Crystal record: HfNbZnC (P-3m1)

This crystal was built from HfNbInC (P-3m1; itself a constructed crystal) by replacing In by Zn.

How was it computed?
r2SCAN: meta-GGA DFT (our DFT code), gave the structure
PBEsol: plane-wave DFT (our DFT code), relaxed for itself

Computing times, on virtual CPUs of a shared AMD EPYC server
Method | k-points | One run
r2SCAN (our DFT code) | 14×14×3 | 68 s on 1 CPU
PBEsol (our DFT code) | 14×14×3 | 36 s on 1 CPU
MS-PBEl (VASP) | 14×14×3 | not given
r2SCAN+SOC (our DFT code) | 14×14×3 | 66 s on 2 CPUs
HISS (our DFT code) | 11×11×3 | 30 s on 8 CPUs
HSE06 (our DFT code) | 11×11×3 | 29 s on 8 CPUs
One run is the wall time to compute the 8-atom cell from scratch, at fixed geometry with those k-points, plus any analysis of its bands, orbitals and charges, which differs between methods.

The formation energy's elemental references include diamond-cubic C. The resistivity is only the part that phonons cause in a perfect, ordered crystal, by the Boltzmann equation with harmonic phonons and no thermal expansion. In tests, half of 74 compounds measured 1.1 to 2 times r2SCAN's value, or 1.2 to 2.1 times PBEsol's, in part from their defects. A quarter measured more, carbides often several times as much, and a few about a third less than was computed. Spin-orbit coupling is left out, and can matter with Hf: in tests with Ta, W, Re, Ir and Pt, leaving it out put the resistivity 4 to 36% low. With a mean free path under about 3 nm a real metal's resistivity begins to saturate. That is left out, and may be why PBEsol puts titanium's and vanadium's about 25% high. The mean over directions is the inverse of the mean conductivity, and is near a polycrystal's value.

Where are the atoms?
The crystal is trigonal (P-3m1). Its primitive cell in fractional coordinates:
a, b, c = 3.204, 3.204, 13.863 Å; α, β, γ = 90°, 90°, 120°
C 0 0 0
C 0 0 0.5
Nb 0.3333 0.6667 0.4152
Nb 0.6667 0.3333 0.5848
Zn 0.3333 0.6667 0.7436
Zn 0.6667 0.3333 0.2564
Hf 0.3333 0.6667 0.0921
Hf 0.6667 0.3333 0.9079

What does the calculation predict?
Method | Formation energy (eV/atom) | Volume per atom (Å³) | Resistivity from phonons at 300 K (mean over directions), in μΩ cm | Bulk modulus (GPa)
r2SCAN | −0.523 | 15.40 | n/a | n/a
PBEsol | −0.475 | 15.09 | 75.9 | 149

It has no band gap in r2SCAN, and the states at the Fermi level are mainly Nb d and Hf d. It has none in HISS or HSE06 either.

What is known of its stability?
At 0 K, r2SCAN finds an imaginary vibration in a supercell of 400 atoms, which may only come from too few k-points, though PBEsol finds no imaginary vibration in a supercell of 400 atoms.